Relaxed structures: Pnnm Ti2Se(100) on Imm2 Cu2SnTe3(010)

3 cells of Ti2Se(100) on 6 of Cu2SnTe3(010), with [001] along [20-1]; the film is strained by +3.7% and +1.9% in the plane and −1.8% along its normal. The learned potential PET-MAD placed the film on the substrate, for up to three pairs of terminations. DFT then relaxed up to 6 Å on each side of the interface, with the rest of the substrate held and the rest of the film rigid, and the same atoms of each slab alone.

The interface (24 Cu, 36 Se, 12 Sn, 36 Te and 72 Ti atoms), relaxed in r2SCAN+rVV10:
180
Lattice="8.6988 6.0386 0 -8.6988 12.0772 0 0 0 38.4" pbc="T T F"
Te -2.185 4.525 7.566
Te 2.164 4.525 7.566
Te 6.513 4.525 7.566
Te -6.535 10.563 7.566
Te -2.185 10.563 7.566
Te 2.164 10.563 7.566
Cu -0.01 5.583 8.274
Cu 4.34 5.583 8.274
Cu -4.359 11.622 8.274
Cu -0.009 11.622 8.274
Cu 4.34 11.622 8.274
Cu -0.009 17.66 8.274
Te -0.007 1.366 10.014
Sn -2.182 3.203 9.969
Sn 2.167 3.203 9.969
Te -4.356 7.404 10.014
Te -0.007 7.404 10.014
Te 4.342 7.404 10.014
Sn -6.532 9.241 9.969
Sn -2.182 9.241 9.969
Sn 2.167 9.242 9.969
Te -4.356 13.443 10.014
Te -0.007 13.443 10.014
Sn -2.182 15.28 9.969
Cu 0 0.004 12.201
Cu -4.349 6.043 12.201
Cu 0 6.043 12.201
Cu 4.35 6.043 12.201
Cu -4.349 12.081 12.201
Cu 0 12.081 12.201
Te -2.175 4.703 12.321
Te 2.175 4.703 12.321
Te 6.524 4.703 12.321
Te -6.524 10.741 12.321
Te -2.175 10.741 12.321
Te 2.175 10.741 12.321
Te 0.084 7.843 14.01
Te 4.42 7.757 14.045
Cu -6.328 8.9 14.037
Te 0.097 13.794 14.049
Te 0.018 1.593 14.18
Cu 2.2 2.937 14.205
Te -4.32 13.656 14.204
Cu -2.094 3.03 14.28
Te -4.195 7.551 14.324
Cu -2.142 9.096 14.309
Cu 2.288 9.116 14.276
Cu -2.15 15.06 14.265
Sn 0.058 6.048 16.08
Te -6.475 10.326 16.143
Te 6.34 4.588 16.335
Te 2.001 10.61 16.339
Te -2.113 4.399 16.535
Te -2.018 10.723 16.507
Te 2.097 4.17 16.55
Sn 4.035 6.502 16.555
Sn -1.022 13.404 16.567
Sn 0.063 0.173 16.666
Sn -4.48 12.402 16.797
Sn -4.463 6.229 16.899
Cu -5.974 8.51 17.773
Cu 2.219 9.023 18.267
Cu -2.056 15.095 18.331
Te 0.21 7.53 18.53
Te 4.629 8.92 18.925
Cu -0.894 4.287 18.985
Te 1.199 13.092 19.088
Cu 1.604 4.345 19.217
Te -4.114 9.38 19.177
Cu -1.504 11.164 19.159
Te -0.927 1.624 19.281
Te 4.301 5.489 19.514
Se -6.333 11.95 20.046
Se -3.449 13.91 19.997
Se -0.527 15.998 20.026
Ti -4.841 6.811 20.086
Ti -1.749 8.723 20.236
Ti 1.039 10.639 20.163
Ti -6.698 9.422 20.74
Ti -0.965 13.444 20.78
Ti -0.035 6.025 20.896
Ti 2.932 8.027 20.925
Ti -3.782 11.473 20.872
Ti -2.729 4.036 20.993
Ti 0.133 3.25 21.205
Ti 5.751 7.19 21.172
Ti 0.069 0.073 21.282
Ti 5.837 4.061 21.3
Ti -5.729 14.108 21.316
Se -2.552 6.602 21.38
Se 3.27 10.689 21.435
Ti 2.654 5.04 21.484
Se 0.408 8.622 21.563
Ti -4.106 8.793 21.92
Ti -1.189 10.859 21.861
Ti 1.685 12.866 21.9
Ti -5.988 11.458 22.632
Ti -3.081 13.492 22.621
Ti -0.195 15.472 22.607
Se 6.903 5.649 23.008
Se 1.105 1.598 23.05
Se 4.027 3.582 23.085
Ti -1.398 5.044 23.202
Ti 1.537 7.018 23.207
Ti 4.434 9.055 23.182
Ti -4.222 5.981 23.28
Ti -1.364 7.968 23.294
Ti 1.602 10.017 23.318
Ti -1.503 2.216 23.516
Ti 1.324 4.177 23.61
Ti 4.315 6.246 23.563
Ti -6.316 8.876 23.914
Ti -3.412 10.879 23.912
Ti -0.501 12.904 23.912
Se -3.747 8.315 24.385
Se -0.847 10.336 24.367
Se 2.069 12.358 24.377
Ti -8.271 11.607 24.472
Ti -5.379 13.609 24.496
Ti -2.464 15.642 24.474
Se -2.905 4.133 25.053
Se -0.01 6.146 25.051
Se 2.907 8.156 25.052
Se -5.803 11.174 25.214
Se -2.899 13.19 25.206
Se 0.001 15.205 25.206
Ti -2.468 6.571 25.8
Ti 0.432 8.584 25.8
Ti 3.331 10.596 25.8
Se -0.836 1.254 25.88
Se 2.064 3.267 25.88
Se 4.963 5.28 25.88
Ti -0.544 3.872 26.319
Ti 2.355 5.885 26.319
Ti 5.255 7.898 26.319
Ti -4.423 9.276 26.634
Ti -1.524 11.289 26.634
Ti 1.376 13.302 26.634
Ti -7.159 13.039 27.035
Ti -4.26 15.052 27.035
Ti -1.36 17.065 27.035
Ti -7.208 10.109 27.088
Ti -4.308 12.122 27.088
Ti -1.409 14.135 27.088
Se -4.707 6.664 27.187
Se -1.808 8.677 27.187
Se 1.092 10.69 27.187
Ti -3.138 4.486 27.651
Ti -0.238 6.499 27.651
Ti 2.661 8.511 27.651
Ti -1.287 1.879 28.274
Ti 1.612 3.892 28.274
Ti 4.512 5.905 28.274
Ti -5.863 8.246 28.838
Ti -2.963 10.259 28.838
Ti -0.064 12.272 28.838
Ti -2.967 7.265 28.986
Ti -0.067 9.278 28.986
Ti 2.832 11.291 28.986
Se -8.318 11.628 29.013
Se -5.418 13.641 29.013
Se -2.518 15.654 29.013
Ti -5.715 11.041 29.235
Ti -2.815 13.054 29.235
Ti 0.085 15.067 29.235
Ti -0.98 4.505 29.561
Ti 1.92 6.518 29.561
Ti 4.82 8.531 29.561
Ti 0.854 1.926 29.907
Ti 3.753 3.939 29.907
Ti 6.653 5.952 29.907
Se -3.548 5.043 30.219
Se -0.648 7.056 30.219
Se 2.252 9.069 30.219
Se -4.3 9.09 30.55
Se -1.4 11.103 30.55
Se 1.5 13.116 30.55
Se -1.535 2.252 30.865
Se 1.365 4.265 30.865
Se 4.265 6.278 30.865

The strained slab of Pnnm Ti2Se(100) alone (36 Se and 72 Ti atoms), relaxed in r2SCAN+rVV10:
108
Lattice="8.6988 6.0386 0 -8.6988 12.0772 0 0 0 24" pbc="T T F"
Se -6.282 11.863 6.532
Se -3.382 13.876 6.531
Se -0.483 15.888 6.531
Ti -4.936 6.996 6.851
Ti -2.036 9.009 6.851
Ti 0.865 11.023 6.851
Ti -6.683 9.388 7.374
Ti -3.784 11.4 7.374
Ti -0.884 13.413 7.374
Ti -2.772 3.959 7.612
Ti 0.127 5.973 7.611
Ti 3.027 7.984 7.612
Se -2.523 6.637 7.799
Se 0.377 8.651 7.799
Se 3.277 10.662 7.8
Ti -8.572 12.036 7.824
Ti -5.67 14.049 7.824
Ti -2.771 16.063 7.823
Ti -0.063 3.212 7.898
Ti 2.833 5.221 7.897
Ti 5.734 7.235 7.898
Ti -4.126 8.859 8.478
Ti -1.226 10.872 8.478
Ti 1.673 12.885 8.478
Ti -5.972 11.446 9.151
Ti -3.073 13.459 9.151
Ti -0.173 15.472 9.15
Se 1.152 1.558 9.559
Se 4.052 3.571 9.56
Se 6.951 5.584 9.56
Ti -1.361 5.03 9.672
Ti -4.248 6.012 9.716
Ti 1.538 7.043 9.672
Ti -1.348 8.025 9.716
Ti 4.438 9.056 9.672
Ti 1.551 10.037 9.716
Ti -1.477 2.174 10.026
Ti 1.423 4.186 10.027
Ti 4.322 6.199 10.026
Ti -6.301 8.862 10.495
Ti -3.401 10.874 10.495
Ti -0.502 12.887 10.495
Se -3.714 8.294 10.907
Se -0.815 10.307 10.907
Se 2.085 12.319 10.907
Ti -8.245 11.586 11.03
Ti -5.346 13.599 11.03
Ti -2.446 15.611 11.03
Se -2.874 4.111 11.569
Se 0.026 6.124 11.569
Se 2.925 8.137 11.569
Se -5.782 11.165 11.737
Se -2.882 13.178 11.737
Se 0.017 15.191 11.737
Ti -2.447 6.558 12.318
Ti 0.452 8.571 12.318
Ti 3.352 10.583 12.318
Se -0.815 1.241 12.398
Se 2.084 3.254 12.398
Se 4.984 5.267 12.398
Ti -0.524 3.859 12.837
Ti 2.376 5.872 12.837
Ti 5.276 7.885 12.837
Ti -4.403 9.263 13.152
Ti -1.503 11.276 13.152
Ti 1.396 13.289 13.152
Ti -7.187 10.096 13.606
Ti -4.288 12.109 13.606
Ti -7.139 13.026 13.553
Ti -1.388 14.122 13.606
Ti -4.239 15.039 13.553
Ti -1.339 17.052 13.553
Se -4.687 6.651 13.705
Se -1.787 8.664 13.705
Se 1.112 10.677 13.705
Ti -3.118 4.473 14.169
Ti -0.218 6.486 14.169
Ti 2.682 8.498 14.169
Ti -1.267 1.866 14.792
Ti 1.633 3.879 14.792
Ti 4.532 5.892 14.792
Ti -5.842 8.233 15.356
Ti -2.943 10.246 15.356
Ti -0.043 12.259 15.356
Ti -2.946 7.252 15.504
Ti -0.047 9.265 15.504
Ti 2.853 11.278 15.504
Se -8.297 11.615 15.531
Se -5.397 13.628 15.531
Se -2.498 15.641 15.531
Ti -5.694 11.028 15.753
Ti -2.795 13.041 15.753
Ti 0.105 15.054 15.753
Ti -0.959 4.492 16.079
Ti 1.941 6.505 16.079
Ti 4.84 8.518 16.079
Ti 0.874 1.913 16.425
Ti 3.774 3.926 16.425
Ti 6.674 5.939 16.425
Se -3.527 5.03 16.737
Se -0.627 7.043 16.737
Se 2.272 9.056 16.737
Se -4.279 9.077 17.068
Se -1.38 11.09 17.068
Se 1.52 13.103 17.068
Se -1.514 2.239 17.383
Se 1.386 4.252 17.383
Se 4.285 6.265 17.383

The interface (24 Cu, 36 Se, 12 Sn, 36 Te and 72 Ti atoms), relaxed in r2SCAN+rVV10:
180
Lattice="8.6988 6.0386 0 -8.6988 12.0772 0 0 0 38.4" pbc="T T F"
Te -2.185 4.525 7.022
Te 2.164 4.525 7.022
Te 6.513 4.525 7.022
Te -6.535 10.563 7.022
Te -2.185 10.563 7.022
Te 2.164 10.563 7.022
Cu -0.01 5.583 7.731
Cu 4.34 5.583 7.731
Cu -4.359 11.622 7.731
Cu -0.009 11.622 7.731
Cu 4.34 11.622 7.731
Cu -0.009 17.66 7.731
Sn -2.182 3.203 9.426
Sn 2.167 3.203 9.426
Sn -6.532 9.241 9.426
Sn -2.182 9.241 9.426
Sn 2.167 9.242 9.426
Sn -2.182 15.28 9.426
Te -0.007 1.366 9.471
Te -4.356 7.404 9.471
Te -0.007 7.404 9.471
Te 4.342 7.404 9.471
Te -4.356 13.443 9.471
Te -0.007 13.443 9.471
Cu 0 0.004 11.658
Cu -4.349 6.043 11.658
Cu 0 6.043 11.658
Cu 4.35 6.043 11.658
Cu -4.349 12.081 11.658
Cu 0 12.081 11.658
Te -2.175 4.703 11.777
Te 2.175 4.703 11.777
Te 6.524 4.703 11.777
Te -6.524 10.741 11.777
Te -2.175 10.741 11.777
Te 2.175 10.741 11.777
Te 0.035 7.817 13.488
Te 0.026 1.639 13.57
Te 4.311 7.713 13.573
Cu 6.522 8.99 13.619
Te -4.312 13.681 13.594
Cu -2.13 15.009 13.588
Cu 2.217 2.969 13.652
Te -4.364 7.629 13.742
Cu -2.222 9.032 13.692
Te 0.043 13.665 13.669
Cu -6.521 9.058 13.756
Cu 2.207 9.164 13.795
Sn 0.045 5.954 15.503
Te -2.12 16.396 15.744
Te -2.194 4.327 15.802
Sn 4.359 6.005 15.775
Te 2.193 4.174 15.906
Te -2.129 10.482 15.865
Te 2.229 10.629 15.953
Te -6.66 10.701 16.095
Sn -0.282 0.54 16.159
Sn -4.294 12.466 16.184
Sn -0.011 12.537 16.317
Sn -4.237 6.496 16.395
Cu -1.673 2.422 17.435
Cu 2.249 8.721 17.591
Te 0.117 7.365 17.866
Cu -1.774 9.084 17.925
Te 4.595 7.756 17.995
Cu -7.29 11.425 18.557
Te -0.904 16.578 19.093
Te -5.49 13.162 19.199
Cu 0.032 5.405 19.744
Te -0.705 2.835 19.828
Se -3.311 9.778 19.799
Te 2.607 4.956 19.895
Se -0.561 11.916 19.885
Se 2.394 13.94 19.869
Cu 5.515 6.431 19.955
Se 4.412 11.095 20.529
Se 1.526 9.124 20.56
Se -1.478 7.117 20.722
Ti -5.743 10.368 20.651
Ti -3.072 12.213 20.7
Ti -0.065 14.354 20.672
Ti 1.842 11.669 21.226
Ti 1.061 0.803 21.309
Ti -3.996 7.6 21.261
Ti -1.021 9.639 21.253
Ti 3.785 2.79 21.471
Ti 6.774 4.851 21.593
Ti -1.955 4.785 21.743
Ti 1.015 3.758 21.836
Ti 1.02 6.875 21.77
Ti 3.826 8.904 21.799
Ti 4.042 5.864 21.947
Ti 6.706 7.707 21.913
Se -2.351 14.392 21.928
Se 0.689 16.434 22.064
Se -5.199 12.352 22.206
Ti -3.623 10.189 22.459
Ti -0.748 12.251 22.486
Ti 2.165 14.228 22.482
Ti 4.011 11.615 23.137
Ti -1.755 7.595 23.2
Ti 1.157 9.635 23.153
Se -0.16 5.383 23.545
Se 2.739 7.41 23.596
Se 5.624 9.421 23.58
Ti 2.289 1.973 23.722
Ti 5.221 3.938 23.72
Ti 8.145 6.008 23.694
Ti -0.626 15.045 23.812
Ti -6.407 11.015 23.945
Ti -3.443 13.062 23.878
Ti -0.454 2.771 24.095
Ti 2.447 4.769 24.102
Ti 5.368 6.796 24.14
Ti -4.347 8.159 24.478
Ti -1.422 10.182 24.483
Ti 1.457 12.185 24.488
Ti -2.385 5.448 24.994
Ti 0.524 7.464 25
Ti 3.413 9.484 25.015
Se -3.974 10.705 24.957
Se -1.082 12.732 24.957
Se 1.784 14.715 24.958
Se 0.945 0.845 25.597
Se 3.845 2.858 25.597
Se 6.744 4.871 25.597
Se -1.953 7.889 25.778
Se 0.947 9.902 25.778
Se 3.846 11.915 25.778
Ti -5.284 12.492 26.304
Ti -2.385 14.505 26.304
Ti 0.515 16.518 26.304
Se -1.115 3.719 26.408
Se 1.785 5.732 26.408
Se 4.684 7.745 26.408
Ti 1.484 3.124 26.844
Ti 4.384 5.137 26.844
Ti 7.283 7.15 26.844
Ti -3.342 9.804 27.265
Ti -0.442 11.817 27.265
Ti 2.458 13.83 27.265
Ti -0.588 6.023 27.549
Ti 2.311 8.036 27.549
Ti 5.211 10.049 27.549
Ti -3.46 6.967 27.619
Ti -0.56 8.979 27.619
Ti 2.339 10.992 27.619
Se -5.951 10.393 27.705
Se -3.051 12.406 27.705
Se -0.152 14.419 27.705
Ti -7.523 12.577 28.186
Ti -4.623 14.59 28.186
Ti -1.724 16.603 28.186
Ti -0.672 3.107 28.805
Ti 2.227 5.12 28.805
Ti 5.127 7.133 28.805
Ti -4.783 8.824 29.42
Ti -1.883 10.836 29.42
Ti -4.909 11.963 29.408
Ti 1.017 12.849 29.42
Ti -2.009 13.975 29.408
Ti 0.89 15.988 29.408
Se -2.324 5.418 29.507
Se 0.575 7.43 29.507
Se 3.475 9.443 29.507
Ti -2.038 8.038 29.698
Ti 0.861 10.05 29.698
Ti 3.761 12.063 29.698
Ti 1.904 2.517 30.1
Ti 4.803 4.53 30.1
Ti 7.703 6.542 30.1
Ti 0.089 5.074 30.432
Ti 2.989 7.087 30.432
Ti 5.888 9.1 30.432
Se -7.128 12.039 30.76
Se -4.229 14.052 30.76
Se -1.329 16.065 30.76
Se -0.43 2.744 31.404
Se 2.47 4.757 31.404
Se 5.369 6.77 31.404

The strained slab of Pnnm Ti2Se(100) alone (36 Se and 72 Ti atoms), relaxed in r2SCAN+rVV10:
108
Lattice="8.6988 6.0386 0 -8.6988 12.0772 0 0 0 25.6" pbc="T T F"
Se -3.349 9.82 7.009
Se -0.449 11.833 7.009
Se 2.45 13.846 7.009
Se -1.354 7.06 7.687
Se 1.546 9.073 7.687
Se 4.446 11.085 7.687
Ti -5.726 10.13 7.986
Ti -2.825 12.143 7.986
Ti 0.075 14.156 7.985
Ti -3.906 7.582 8.377
Ti -1.007 9.595 8.377
Ti 1.893 11.608 8.377
Ti 0.844 1.017 8.765
Ti 3.745 3.028 8.764
Ti 6.643 5.043 8.765
Ti 1.039 3.773 9.05
Ti -2.005 4.93 8.993
Ti 3.933 5.782 9.05
Ti 0.896 6.944 8.993
Ti 3.796 8.956 8.993
Se -5.208 12.443 9.023
Se -2.309 14.456 9.023
Se 0.59 16.469 9.023
Ti 6.836 7.798 9.05
Ti -3.599 10.183 9.633
Ti -0.699 12.196 9.633
Ti 2.201 14.208 9.633
Ti -1.741 7.585 10.285
Ti 1.159 9.598 10.285
Ti 4.058 11.611 10.285
Se -0.168 5.403 10.738
Se 2.732 7.416 10.738
Se 5.631 9.429 10.738
Ti 2.334 1.951 10.837
Ti 5.233 3.964 10.837
Ti 8.133 5.977 10.837
Ti -6.369 11.026 10.927
Ti -3.469 13.039 10.927
Ti -0.57 15.052 10.927
Ti -0.443 2.782 11.184
Ti 2.457 4.795 11.185
Ti 5.356 6.807 11.184
Ti -4.323 8.163 11.621
Ti -1.423 10.176 11.621
Ti 1.476 12.189 11.621
Se -3.996 10.733 12.07
Se -1.097 12.746 12.07
Se 1.803 14.758 12.07
Ti -2.386 5.464 12.177
Ti 0.513 7.477 12.177
Ti 3.413 9.49 12.177
Se 0.949 0.85 12.721
Se 3.849 2.863 12.721
Se 6.748 4.876 12.721
Se -1.949 7.894 12.903
Se 0.95 9.907 12.903
Se 3.85 11.92 12.903
Ti -5.28 12.498 13.428
Ti -2.381 14.511 13.428
Ti 0.519 16.523 13.428
Se -1.111 3.724 13.533
Se 1.788 5.737 13.533
Se 4.688 7.75 13.533
Ti 1.488 3.13 13.968
Ti 4.388 5.143 13.968
Ti 7.287 7.155 13.968
Ti -3.338 9.81 14.39
Ti -0.438 11.823 14.39
Ti 2.462 13.836 14.39
Ti -0.584 6.028 14.674
Ti -3.456 6.972 14.743
Ti 2.315 8.041 14.674
Ti -0.556 8.985 14.743
Ti 5.215 10.054 14.674
Ti 2.343 10.998 14.743
Se -5.947 10.399 14.829
Se -3.047 12.412 14.829
Se -0.148 14.424 14.829
Ti -7.519 12.582 15.31
Ti -4.619 14.595 15.31
Ti -1.72 16.608 15.31
Ti -0.668 3.112 15.929
Ti 2.231 5.125 15.929
Ti 5.131 7.138 15.929
Ti -4.779 8.829 16.544
Ti -1.879 10.842 16.544
Ti -4.905 11.968 16.532
Ti 1.021 12.855 16.544
Ti -2.005 13.981 16.532
Ti 0.894 15.994 16.532
Se -2.32 5.423 16.632
Se 0.579 7.436 16.632
Se 3.479 9.449 16.632
Ti -2.034 8.043 16.822
Ti 0.865 10.056 16.822
Ti 3.765 12.069 16.822
Ti 1.908 2.522 17.225
Ti 4.807 4.535 17.225
Ti 7.707 6.548 17.225
Ti 0.093 5.079 17.556
Ti 2.992 7.092 17.556
Ti 5.892 9.105 17.556
Se -7.124 12.044 17.884
Se -4.225 14.057 17.884
Se -1.325 16.07 17.884
Se -0.426 2.75 18.529
Se 2.474 4.763 18.529
Se 5.373 6.775 18.529
